Relaxed point defects in BaV8O21 (P-1)

Each is one defect in a periodic cell, named by the atoms that it adds and removes. Nearby atoms may have rearranged, and its site needn't be the most stable one. Unless it was free, the lattice is the bulk crystal's, which may come from another functional.

Rh in place of one V atom (Ba4O84RhV31, atomic moments summing to 1.8 μB), loosely relaxed in r2SCAN:
120
Lattice="5.3389 -7.5495 -0.0424 8.8772 7.5301 0.0561 0.0222 0.1546 14.8624" pbc="T T T"
O 7.181 -0.029 0.015
O 10.667 -0.017 0.02
O 14.137 -0.032 0.014
O 7.11 -2.958 0.488
O 10.664 -2.974 0.516
O 3.557 -2.884 0.483
O 8.87 4.606 0.532
O 7.004 -5.781 0.683
O 5.437 1.743 0.727
O 8.901 1.781 0.744
O 12.419 1.795 0.735
V 5.295 -6.185 1.108
V 5.323 -2.82 1.051
V 8.886 -2.789 1.063
V 10.661 1.37 1.142
Rh 3.548 1.53 1.109
V 7.1 4.694 1.106
V 10.649 4.743 1.112
V 7.145 1.353 1.176
O 5.311 -4.285 2.073
O 8.88 -4.289 2.092
O 1.767 -1.607 2.122
O 5.349 -1.638 2.145
O 7.129 3.226 2.128
O 10.661 3.258 2.127
O 8.886 -1.633 2.151
O 7.093 5.874 2.2
O 5.298 -6.86 2.584
O 10.702 0.702 2.621
O 3.57 0.668 2.653
O 7.122 0.673 2.65
O 7.166 -5.044 3.828
O 5.364 2.382 3.827
O 12.499 2.414 3.853
O 8.934 2.555 3.913
V 5.499 -4.652 3.986
V 7.263 2.885 4.044
V 10.836 2.921 4.026
V 3.709 2.88 4.07
O 5.448 -3.168 4.633
Ba 12.429 -0.38 4.636
O 9.095 -3.213 4.685
Ba 5.382 -0.389 4.659
O 7.151 4.369 4.687
O 10.881 4.37 4.7
O 5.301 -5.766 5.542
O 3.602 1.745 5.607
O 7.062 1.766 5.593
O 10.712 1.766 5.586
O 3.7 -1.36 6.614
O 10.786 -1.376 6.621
O 7.054 -1.327 6.608
O 8.797 6.222 6.648
O 7.119 -4.297 6.925
O 3.578 -4.342 7.047
O 8.881 3.253 6.959
V 5.354 -4.943 7.082
V 3.546 2.619 7.12
V 7.126 2.597 7.131
V 10.653 2.62 7.099
O 5.343 3.187 7.103
V 7.12 -2.469 7.747
O 8.895 -3.073 7.797
V 3.589 -2.479 7.772
V 10.695 -2.496 7.781
O 10.663 4.485 7.822
V 8.883 5.078 7.782
O 5.362 -3.118 7.905
O 7.125 4.42 7.952
O 5.43 -6.093 8.21
O 10.546 1.492 8.249
O 7.213 1.45 8.262
O 3.445 1.499 8.275
O 3.538 -1.612 9.278
O 7.173 -1.63 9.276
O 10.642 -1.632 9.288
O 8.927 5.906 9.319
O 3.368 -4.199 10.168
O 7.053 -4.234 10.175
Ba 1.778 0.512 10.248
O 5.128 3.319 10.204
O 8.821 3.301 10.225
Ba 8.907 0.505 10.255
V 6.975 -2.751 10.825
V 10.514 -2.785 10.845
V 3.404 -2.75 10.845
V 8.733 4.785 10.871
O 5.315 -2.393 10.985
O 1.738 -2.259 11.011
O 8.86 -2.271 11.028
O 7.066 5.134 11.028
O 3.524 -0.531 12.243
O 7.162 -0.566 12.27
O 10.648 -0.572 12.28
O 8.899 6.98 12.31
O 7.045 -5.754 12.658
O 3.569 -3.082 12.739
O 7.166 -3.126 12.745
O 5.442 1.763 12.712
O 8.921 1.787 12.715
O 12.448 1.788 12.734
O 5.326 4.406 12.796
O 8.901 4.431 12.783
V 3.564 -4.557 13.738
V 7.079 -4.573 13.748
V 3.576 -1.175 13.74
V 7.13 -1.221 13.757
V 10.692 -1.243 13.756
V 5.41 2.934 13.786
V 8.925 2.977 13.798
V 8.899 6.315 13.793
O 1.776 -1.613 14.13
O 5.378 -1.632 14.122
O 8.927 -1.677 14.158
O 7.104 5.865 14.178
O 5.342 -4.434 14.324
O 3.569 2.953 14.382
O 7.155 3.079 14.379
O 10.674 3.081 14.38
O 3.58 0.151 14.82

Rh in place of one V atom (Ba4O84RhV31, charge +2, atomic moments summing to 1.9 μB), loosely relaxed in r2SCAN:
120
Lattice="5.3389 -7.5495 -0.0424 8.8772 7.5301 0.0561 0.0222 0.1546 14.8624" pbc="T T T"
O 10.66 -0.022 0.038
O 14.182 -0.037 0.028
O 7.157 -0.052 0.061
O 7.125 -2.985 0.519
O 10.666 -2.978 0.515
O 3.564 -2.923 0.499
O 8.879 4.607 0.557
O 7.033 -5.76 0.709
O 5.428 1.751 0.722
O 8.894 1.786 0.775
O 12.426 1.777 0.75
V 8.897 -2.805 1.042
V 5.285 -6.211 1.117
V 5.321 -2.848 1.07
Rh 3.565 1.474 1.06
V 7.108 4.688 1.107
V 10.662 4.734 1.133
V 7.167 1.321 1.186
V 10.66 1.357 1.161
O 8.967 -4.365 2.093
O 5.314 -4.312 2.089
O 1.797 -1.609 2.134
O 10.675 3.251 2.142
O 5.339 -1.662 2.157
O 8.9 -1.677 2.156
O 7.076 3.212 2.153
O 7.089 5.863 2.198
O 5.278 -6.89 2.585
O 3.597 0.626 2.615
O 10.698 0.69 2.636
O 7.14 0.668 2.669
O 7.103 -5.098 3.783
O 5.331 2.4 3.804
O 12.49 2.394 3.839
O 8.959 2.568 3.909
V 5.378 -4.676 4.007
V 3.455 2.911 4.05
V 7.301 2.913 4.032
V 10.815 2.933 4.042
O 5.378 -3.204 4.664
O 8.827 -3.185 4.661
Ba 5.401 -0.415 4.659
Ba 12.418 -0.401 4.66
O 7.186 4.39 4.687
O 10.881 4.375 4.717
O 5.303 -5.786 5.534
O 3.727 1.796 5.511
O 6.976 1.8 5.518
O 10.721 1.769 5.573
O 3.686 -1.371 6.602
O 10.748 -1.367 6.626
O 7.079 -1.342 6.613
O 8.817 6.213 6.651
O 7.136 -4.317 6.9
O 8.874 3.242 6.934
O 3.585 -4.351 7.03
V 5.357 -4.944 7.082
V 7.12 2.625 7.094
V 10.655 2.617 7.096
V 3.567 2.652 7.095
O 5.341 3.22 7.065
O 8.897 -3.091 7.83
V 3.588 -2.489 7.76
V 7.123 -2.477 7.758
V 10.693 -2.479 7.793
O 10.663 4.466 7.829
V 8.888 5.073 7.786
O 5.37 -3.128 7.891
O 7.122 4.424 7.942
O 5.429 -6.087 8.212
O 3.485 1.502 8.214
O 7.191 1.463 8.202
O 10.553 1.487 8.238
O 3.55 -1.613 9.263
O 7.17 -1.623 9.277
O 10.648 -1.608 9.293
O 8.934 5.918 9.315
O 3.381 -4.196 10.156
O 7.088 -4.222 10.164
Ba 1.79 0.534 10.231
Ba 8.897 0.528 10.243
O 5.141 3.347 10.205
O 8.837 3.324 10.213
V 10.533 -2.758 10.842
V 3.427 -2.741 10.813
V 7.001 -2.744 10.818
V 8.755 4.806 10.859
O 5.331 -2.399 10.995
O 1.759 -2.248 11.018
O 8.866 -2.25 11.044
O 7.082 5.147 11.045
O 3.551 -0.539 12.242
O 7.162 -0.541 12.295
O 10.65 -0.543 12.291
O 8.895 7.002 12.317
O 7.055 -5.746 12.676
O 5.452 1.781 12.72
O 8.91 1.812 12.731
O 12.452 1.801 12.748
O 3.575 -3.063 12.752
O 7.162 -3.101 12.769
O 5.328 4.437 12.809
O 8.921 4.462 12.804
V 3.582 -1.274 13.681
V 10.696 -1.234 13.75
V 3.565 -4.557 13.762
V 7.08 -4.562 13.761
V 7.139 -1.237 13.751
V 5.423 2.957 13.786
V 8.925 3 13.81
V 8.893 6.31 13.778
O 1.81 -1.592 14.137
O 5.368 -1.623 14.143
O 8.922 -1.663 14.169
O 7.117 5.885 14.184
O 5.346 -4.428 14.342
O 3.578 2.959 14.39
O 7.159 3.102 14.4
O 10.677 3.086 14.397
O 3.578 0.137 14.845

Rh in place of one V atom (Ba4O84RhV31, charge +4), loosely relaxed in r2SCAN:
120
Lattice="5.3389 -7.5495 -0.0424 8.8772 7.5301 0.0561 0.0222 0.1546 14.8624" pbc="T T T"
O 7.082 0.002 0.013
O 10.686 -0.003 0.049
O 3.581 -0.146 0.055
O 8.894 7.485 0.11
O 3.583 -2.987 0.513
O 7.132 -2.921 0.477
O 10.638 -2.904 0.571
O 8.882 4.571 0.623
O 7.119 -5.792 0.658
O 5.327 1.785 0.715
O 12.464 1.747 0.783
O 8.882 1.782 0.811
V 3.564 1.276 0.868
V 8.886 -2.588 0.988
V 5.351 -6.212 1.111
V 5.345 -2.886 1.06
V 7.115 1.366 1.142
V 10.682 4.716 1.146
V 10.67 1.354 1.196
V 7.104 4.69 1.154
O 5.428 -4.333 2.12
O 8.782 -4.107 2.106
O 5.332 -1.678 2.117
O 1.829 -1.632 2.145
O 8.85 -1.445 2.086
O 6.959 3.223 2.22
O 10.709 3.219 2.176
O 7.126 5.872 2.236
O 5.328 -6.844 2.611
O 7.107 0.716 2.633
O 3.587 0.851 2.575
O 10.7 0.682 2.667
V 3.354 2.43 3.48
O 7.106 -5.313 3.928
O 5.27 2.22 3.943
O 12.473 2.373 3.878
O 8.905 2.619 3.911
V 5.271 -4.778 4.015
V 7.232 2.887 4.076
V 10.708 2.942 4.057
Ba 5.68 -0.657 4.557
O 8.902 -3.59 4.741
O 5.368 -3.312 4.674
Ba 12.442 -0.421 4.675
O 10.81 4.378 4.734
O 7.044 4.34 4.76
O 4.458 1.685 5.033
O 5.292 -5.848 5.63
O 7.08 1.779 5.608
O 10.701 1.788 5.565
Rh 3.936 3.137 6.317
O 3.79 -1.318 6.61
O 6.993 -1.389 6.705
O 10.9 -1.3 6.737
O 8.827 6.299 6.722
O 8.924 3.34 6.906
O 3.541 -4.286 6.969
O 2.62 2.091 6.977
V 7.279 2.612 7.143
V 10.651 2.669 7.089
V 5.157 -5.076 7.19
O 5.483 3.248 7.258
O 6.988 -4.568 7.453
O 8.933 -2.976 7.644
V 3.631 -2.435 7.761
O 10.695 4.541 7.837
V 8.93 5.151 7.845
O 5.368 -3.186 7.933
V 7.13 -2.491 7.873
V 10.78 -2.393 7.916
O 7.185 4.451 8.037
O 10.559 1.561 8.246
O 5.043 -6.239 8.297
O 7.379 1.46 8.253
O 3.568 -1.557 9.265
O 7.211 -1.596 9.324
O 10.66 -1.516 9.382
O 8.961 5.96 9.387
O 3.375 -4.174 10.064
O 7.138 -4.206 10.216
O 8.865 3.337 10.235
O 5.1 3.424 10.167
Ba 1.664 0.544 10.269
Ba 8.966 0.579 10.323
V 3.432 -2.742 10.768
V 7.008 -2.738 10.89
V 10.527 -2.73 10.904
V 8.763 4.802 10.91
O 5.33 -2.415 10.994
O 1.783 -2.252 11.037
O 8.874 -2.202 11.097
O 7.091 5.133 11.076
O 3.538 -0.565 12.259
O 7.092 -0.539 12.25
O 10.744 -0.519 12.29
O 8.92 6.982 12.35
O 7.069 -5.743 12.662
O 3.581 -3.131 12.735
O 5.461 1.808 12.715
O 7.171 -3.093 12.787
O 12.479 1.73 12.786
O 8.881 1.788 12.803
O 8.927 4.444 12.847
O 5.333 4.467 12.855
V 3.581 -1.451 13.601
V 7.101 -1.201 13.723
V 3.581 -4.636 13.804
V 7.115 -4.58 13.767
V 10.737 -1.202 13.75
V 5.399 2.955 13.809
V 8.909 6.286 13.809
V 8.92 2.983 13.87
O 5.349 -1.659 14.116
O 8.916 -1.556 14.122
O 1.823 -1.65 14.158
O 7.137 5.884 14.228
O 5.365 -4.461 14.365
O 3.576 2.926 14.394
O 10.694 3.048 14.424
O 7.142 3.104 14.47

Rh in place of one V atom (Ba4O84RhV31, charge +1, atomic moments summing to 2.7 μB), loosely relaxed in r2SCAN:
120
Lattice="5.3389 -7.5495 -0.0424 8.8772 7.5301 0.0561 0.0222 0.1546 14.8624" pbc="T T T"
O 10.63 -0.014 0.017
O 7.121 -0.014 0.064
O 7.104 -3.051 0.437
O 3.546 -2.885 0.52
O 10.681 -2.903 0.523
O 8.87 4.612 0.521
O 7.115 -5.801 0.695
O 12.409 1.753 0.748
O 5.354 1.765 0.751
O 8.88 1.79 0.762
V 5.283 -6.189 1.093
V 5.289 -2.849 1.059
V 8.916 -2.848 1.064
V 3.606 1.356 1.145
V 7.113 4.715 1.125
V 10.63 4.732 1.136
V 7.129 1.368 1.181
V 10.636 1.357 1.164
O 5.328 -4.315 2.069
O 8.897 -4.331 2.068
O 5.403 -1.663 2.137
O 8.814 -1.665 2.119
O 1.729 -1.624 2.149
O 10.656 3.24 2.124
O 7.111 3.253 2.133
O 7.137 5.898 2.213
O 5.303 -6.87 2.559
O 3.618 0.657 2.602
O 10.675 0.672 2.628
O 7.125 0.707 2.659
O 7.165 -5.023 3.829
O 5.385 2.419 3.836
O 12.496 2.404 3.837
O 8.938 2.564 3.904
V 5.504 -4.656 4.002
V 3.723 2.908 4.034
V 10.84 2.917 4.042
V 7.271 2.901 4.066
O 5.431 -3.171 4.643
Ba 5.353 -0.375 4.644
O 9.097 -3.192 4.665
Ba 12.434 -0.377 4.662
O 7.174 4.383 4.713
O 10.895 4.364 4.719
O 5.299 -5.778 5.538
O 3.605 1.755 5.576
O 7.071 1.771 5.597
O 10.71 1.763 5.587
O 3.693 -1.359 6.62
O 10.782 -1.369 6.633
O 7.052 -1.321 6.587
O 8.81 6.222 6.654
O 7.116 -4.301 6.904
O 3.577 -4.345 7.037
O 8.882 3.252 6.969
V 5.353 -4.948 7.075
V 3.549 2.615 7.088
V 7.124 2.599 7.136
V 10.653 2.618 7.102
O 5.346 3.193 7.091
V 7.12 -2.478 7.706
O 8.893 -3.076 7.772
V 3.592 -2.491 7.764
V 10.691 -2.499 7.779
O 10.666 4.481 7.829
V 8.885 5.073 7.781
O 5.364 -3.124 7.891
O 7.123 4.427 7.957
O 5.427 -6.095 8.206
O 3.451 1.489 8.239
O 7.2 1.451 8.266
O 10.555 1.492 8.253
O 7.173 -1.661 9.257
O 3.55 -1.638 9.288
O 10.611 -1.643 9.301
O 8.937 5.904 9.323
O 7.059 -4.294 10.181
O 3.359 -4.231 10.164
Ba 1.796 0.473 10.167
Ba 8.901 0.507 10.228
O 5.136 3.318 10.216
O 8.814 3.298 10.219
V 3.402 -2.779 10.83
V 6.983 -2.785 10.767
V 10.514 -2.783 10.844
V 8.731 4.784 10.857
O 5.321 -2.425 10.986
O 1.742 -2.279 11.019
O 7.063 5.139 11.02
O 8.83 -2.298 11.06
O 10.63 -0.551 12.274
O 3.522 -0.534 12.252
O 7.147 -0.479 12.289
O 8.923 7.002 12.297
O 7.122 -5.722 12.705
O 7.121 -3.033 12.72
O 5.394 1.783 12.708
O 8.894 1.809 12.72
O 12.435 1.774 12.714
O 3.567 -3.087 12.75
O 5.362 4.449 12.8
O 8.895 4.454 12.789
V 3.523 -4.583 13.729
V 3.572 -1.22 13.719
V 7.129 -1.182 13.741
V 10.683 -1.229 13.743
V 5.408 2.956 13.779
V 8.903 2.994 13.806
V 8.896 6.317 13.767
Rh 7.135 -4.468 13.944
O 8.891 -1.661 14.135
O 1.799 -1.609 14.131
O 5.369 -1.642 14.124
O 7.125 5.926 14.173
O 5.268 -4.441 14.376
O 3.659 3.083 14.407
O 7.144 3.084 14.4
O 10.659 3.074 14.382
O 5.355 -7.377 14.801
O 3.597 0.16 14.841

Rh in place of one V atom (Ba4O84RhV31, charge +3, atomic moments summing to 1 μB), loosely relaxed in r2SCAN:
120
Lattice="5.3389 -7.5495 -0.0424 8.8772 7.5301 0.0561 0.0222 0.1546 14.8624" pbc="T T T"
O 0.034 -0.019 0.031
O 3.582 -0.136 0.086
O 3.583 -2.973 0.52
O 7.145 -2.885 0.481
O 10.643 -2.843 0.505
O 7.128 -5.738 0.649
O 8.881 4.597 0.579
O 5.329 1.832 0.688
O 8.873 1.776 0.781
O 12.471 1.768 0.767
V 3.565 1.307 0.879
V 8.889 -2.516 0.954
V 5.366 -6.192 1.088
V 5.349 -2.866 1.063
V 7.093 1.401 1.13
V 7.098 4.713 1.122
V 10.672 4.712 1.141
V 10.668 1.377 1.171
O 8.853 -1.306 1.979
O 5.452 -4.319 2.094
O 5.334 -1.67 2.138
O 6.997 3.246 2.147
O 8.92 -3.921 2.205
O 1.817 -1.648 2.156
O 10.681 3.211 2.152
O 7.128 5.89 2.212
O 5.371 -6.829 2.586
O 10.736 0.696 2.639
O 7.019 0.771 2.636
O 3.576 0.963 2.561
V 3.564 2.611 3.562
O 3.661 -5.113 3.813
O 8.889 2.554 3.892
O 7.231 -5.277 3.976
V 5.423 -4.772 4
V 7.204 2.795 4.038
V 10.768 2.871 4.045
O 5.175 2.234 4.056
O 5.468 -3.287 4.623
Ba 5.388 -0.515 4.567
Ba 12.529 -0.433 4.635
O 7.049 4.272 4.683
O 10.797 4.305 4.736
O 8.885 -3.637 5.013
O 10.712 1.72 5.543
O 5.324 -5.839 5.592
O 7.067 1.705 5.6
O 3.525 1.14 6.387
O 3.682 -1.486 6.549
Rh 8.902 -4.394 6.65
O 6.861 -1.292 6.663
O 10.938 -1.274 6.664
O 8.877 6.209 6.671
O 8.891 3.239 6.936
O 3.562 -4.395 7.03
O 7.019 -4.221 6.985
O 5.44 3.342 7.046
V 5.312 -4.991 7.12
V 7.159 2.594 7.106
V 10.639 2.575 7.082
O 8.902 -2.828 7.732
O 3.543 1.284 7.69
V 3.558 -2.524 7.775
V 6.986 -2.412 7.817
V 10.833 -2.386 7.825
V 8.93 5.081 7.82
O 10.665 4.412 7.867
O 5.298 -3.156 8.011
O 7.188 4.444 8.02
O 10.534 1.44 8.214
O 5.417 -6.134 8.252
O 7.181 1.471 8.258
O 3.51 -1.587 9.255
O 7.117 -1.567 9.317
O 10.691 -1.532 9.321
O 8.984 5.928 9.349
O 3.346 -4.196 10.092
O 7.162 -4.195 10.14
O 5.088 3.424 10.147
O 8.864 3.324 10.224
Ba 1.735 0.522 10.275
Ba 8.891 0.565 10.256
V 3.421 -2.754 10.774
V 7.005 -2.74 10.843
V 10.522 -2.709 10.844
V 8.766 4.798 10.883
O 5.319 -2.453 10.982
O 1.775 -2.253 11.049
O 8.863 -2.181 11.032
O 7.095 5.132 11.044
O 7.063 -0.501 12.226
O 10.73 -0.485 12.233
O 3.549 -0.541 12.27
O 8.932 6.997 12.33
O 7.105 -5.714 12.659
O 3.578 -3.105 12.743
O 5.407 1.845 12.702
O 7.178 -3.063 12.76
O 8.883 1.804 12.761
O 12.499 1.758 12.775
O 5.32 4.505 12.807
O 8.931 4.454 12.822
V 3.58 -1.414 13.623
V 7.092 -1.165 13.697
V 10.736 -1.162 13.698
V 3.591 -4.611 13.797
V 7.127 -4.541 13.756
V 5.384 3.006 13.784
V 8.917 2.992 13.839
V 8.911 6.3 13.79
O 5.349 -1.648 14.116
O 8.908 -1.513 14.07
O 1.826 -1.634 14.156
O 7.144 5.919 14.179
O 5.375 -4.429 14.349
O 3.577 2.993 14.415
O 7.139 3.125 14.417
O 10.693 3.059 14.407
O 7.079 0.184 14.856
O 10.719 0.186 14.859

Rh in place of one V atom (Ba4O84RhV31, charge -2), loosely relaxed in r2SCAN:
120
Lattice="5.3389 -7.5495 -0.0424 8.8772 7.5301 0.0561 0.0222 0.1546 14.8624" pbc="T T T"
O 3.56 -0.025 0.015
O 7.113 -2.961 0.471
O 10.673 -2.961 0.5
O 3.552 -2.888 0.475
O 8.873 4.601 0.524
O 7.002 -5.745 0.704
O 5.452 1.778 0.735
O 8.905 1.773 0.726
O 12.417 1.776 0.721
V 5.329 -2.839 1.025
V 5.311 -6.189 1.103
V 8.89 -2.778 1.067
V 10.663 1.377 1.133
Rh 3.559 1.604 1.101
V 7.1 4.69 1.096
V 10.65 4.74 1.109
V 7.135 1.337 1.155
O 5.289 -4.289 2.077
O 8.896 -4.254 2.07
O 5.358 -1.654 2.113
O 1.758 -1.624 2.133
O 8.888 -1.603 2.137
O 7.148 3.234 2.14
O 10.661 3.25 2.125
O 7.096 5.873 2.189
O 5.286 -6.874 2.578
O 7.114 0.642 2.621
O 10.696 0.682 2.603
O 3.624 0.932 2.886
O 7.076 -5.089 3.905
O 5.473 2.384 3.949
O 12.45 2.362 3.877
O 8.943 2.492 3.928
V 5.445 -4.659 3.979
V 3.709 2.649 4.027
V 10.784 2.895 4.03
V 7.259 2.908 4.05
O 8.984 -3.373 4.539
Ba 5.308 -0.403 4.518
O 5.387 -3.165 4.622
Ba 12.43 -0.368 4.6
O 10.841 4.348 4.704
O 7.206 4.403 4.679
O 5.25 -5.774 5.591
O 7.134 1.773 5.649
O 10.708 1.76 5.643
O 3.613 1.657 5.659
O 3.7 -1.356 6.612
O 10.794 -1.366 6.601
O 7.023 -1.311 6.595
O 8.794 6.231 6.647
O 7.115 -4.3 6.917
O 8.89 3.264 7.005
V 5.351 -4.946 7.106
O 3.573 -4.333 7.093
V 3.544 2.618 7.112
V 10.657 2.623 7.139
O 5.343 3.189 7.094
V 7.133 2.595 7.164
O 8.895 -3.051 7.746
V 7.113 -2.458 7.726
V 3.591 -2.459 7.786
V 10.692 -2.487 7.762
O 10.666 4.509 7.837
V 8.883 5.092 7.79
O 5.364 -3.104 7.911
O 7.12 4.436 7.951
O 5.443 -6.088 8.247
O 7.211 1.456 8.311
O 10.552 1.5 8.301
O 3.442 1.554 8.321
O 3.541 -1.571 9.277
O 7.191 -1.629 9.26
O 10.631 -1.628 9.268
O 8.924 5.928 9.317
O 3.398 -4.158 10.165
O 7.045 -4.23 10.191
O 5.157 3.322 10.207
O 8.84 3.313 10.235
Ba 1.794 0.514 10.297
Ba 8.904 0.496 10.281
V 10.533 -2.781 10.85
V 6.982 -2.743 10.836
V 3.421 -2.717 10.868
V 8.752 4.798 10.885
O 5.322 -2.356 10.964
O 8.869 -2.285 11.016
O 1.742 -2.24 10.993
O 7.077 5.153 11.003
O 7.168 -0.59 12.238
O 10.648 -0.583 12.254
O 3.51 -0.524 12.255
O 8.9 6.967 12.293
O 7.017 -5.772 12.66
O 3.568 -3.106 12.721
O 7.136 -3.136 12.731
O 5.474 1.748 12.708
O 8.91 1.783 12.705
O 12.461 1.767 12.722
O 5.363 4.4 12.774
O 8.909 4.425 12.775
V 3.574 -4.576 13.728
V 7.133 -1.236 13.738
V 10.693 -1.237 13.747
V 7.098 -4.591 13.752
V 3.576 -1.145 13.783
V 5.402 2.924 13.778
V 8.923 2.967 13.799
V 8.901 6.314 13.79
O 8.926 -1.684 14.132
O 1.774 -1.621 14.137
O 5.378 -1.637 14.116
O 7.114 5.871 14.172
O 5.332 -4.429 14.319
O 3.572 2.991 14.256
O 7.166 3.096 14.367
O 10.677 3.071 14.368
O 7.198 0.121 14.838
O 10.686 0.138 14.848
O 14.177 0.125 14.854

Rh in place of one V atom (Ba4O84RhV31, charge -1, atomic moments summing to 0.9 μB), loosely relaxed in r2SCAN:
120
Lattice="5.3389 -7.5495 -0.0424 8.8772 7.5301 0.0561 0.0222 0.1546 14.8624" pbc="T T T"
O 3.562 -0.051 0.045
O 7.119 -2.969 0.482
O 10.663 -2.971 0.514
O 3.554 -2.895 0.485
O 8.868 4.601 0.531
O 7.01 -5.78 0.693
O 5.438 1.76 0.724
O 8.903 1.774 0.735
O 12.415 1.783 0.729
V 5.331 -2.837 1.035
V 5.31 -6.174 1.109
V 8.887 -2.78 1.075
V 10.662 1.374 1.138
Rh 3.554 1.58 1.122
V 7.097 4.692 1.1
V 10.648 4.742 1.11
V 7.131 1.362 1.168
O 5.302 -4.297 2.076
O 8.883 -4.264 2.096
O 5.37 -1.662 2.133
O 1.757 -1.621 2.132
O 7.136 3.229 2.135
O 10.657 3.248 2.125
O 8.883 -1.612 2.151
O 7.094 5.871 2.198
O 5.293 -6.863 2.582
O 7.114 0.666 2.634
O 10.701 0.689 2.61
O 3.643 0.809 2.809
O 7.125 -5.08 3.854
O 5.416 2.387 3.87
O 12.476 2.392 3.861
O 8.939 2.53 3.915
V 5.481 -4.663 3.984
V 3.712 2.764 4.044
V 10.822 2.916 4.025
V 7.27 2.894 4.051
O 9.028 -3.306 4.634
O 5.437 -3.174 4.629
Ba 5.344 -0.409 4.589
Ba 12.431 -0.376 4.619
O 7.181 4.381 4.691
O 10.871 4.369 4.694
O 5.274 -5.773 5.564
O 3.608 1.694 5.633
O 7.09 1.769 5.615
O 10.707 1.769 5.606
O 3.7 -1.361 6.616
O 10.788 -1.372 6.609
O 7.039 -1.325 6.6
O 8.795 6.227 6.65
O 7.116 -4.302 6.923
O 8.882 3.26 6.979
V 5.352 -4.946 7.093
O 3.573 -4.34 7.069
V 3.545 2.617 7.114
V 7.127 2.598 7.144
V 10.653 2.623 7.115
O 5.343 3.191 7.094
V 7.116 -2.464 7.739
O 8.894 -3.063 7.777
V 3.589 -2.471 7.784
V 10.691 -2.489 7.773
O 10.663 4.494 7.831
V 8.882 5.086 7.79
O 5.362 -3.114 7.91
O 7.121 4.429 7.953
O 5.435 -6.092 8.227
O 3.449 1.528 8.301
O 7.209 1.457 8.283
O 10.543 1.496 8.268
O 3.538 -1.591 9.28
O 7.178 -1.622 9.266
O 10.635 -1.624 9.278
O 8.927 5.919 9.32
O 3.376 -4.175 10.167
O 7.04 -4.221 10.178
O 5.138 3.326 10.197
O 8.827 3.312 10.233
Ba 1.793 0.512 10.277
Ba 8.901 0.506 10.272
V 10.518 -2.78 10.847
V 6.97 -2.737 10.829
V 3.407 -2.732 10.862
V 8.738 4.796 10.884
O 5.314 -2.364 10.977
O 8.862 -2.274 11.02
O 1.738 -2.244 11.009
O 7.069 5.149 11.014
O 7.165 -0.582 12.257
O 10.644 -0.58 12.27
O 3.509 -0.507 12.276
O 8.897 6.969 12.306
O 7.008 -5.762 12.646
O 3.572 -3.098 12.73
O 7.151 -3.134 12.734
O 5.484 1.757 12.692
O 8.91 1.785 12.714
O 12.455 1.775 12.73
O 5.345 4.404 12.782
O 8.9 4.427 12.781
V 3.571 -4.567 13.733
V 7.092 -4.584 13.739
V 3.576 -1.151 13.786
V 7.131 -1.224 13.755
V 10.69 -1.241 13.754
V 5.401 2.923 13.769
V 8.92 2.973 13.802
V 8.898 6.319 13.8
O 8.927 -1.682 14.149
O 1.769 -1.619 14.141
O 5.383 -1.642 14.126
O 7.105 5.865 14.18
O 5.34 -4.438 14.33
O 3.571 2.947 14.286
O 7.157 3.088 14.381
O 10.674 3.076 14.373
O 7.198 0.132 14.854
O 10.686 0.138 14.865
O 14.163 0.131 14.864
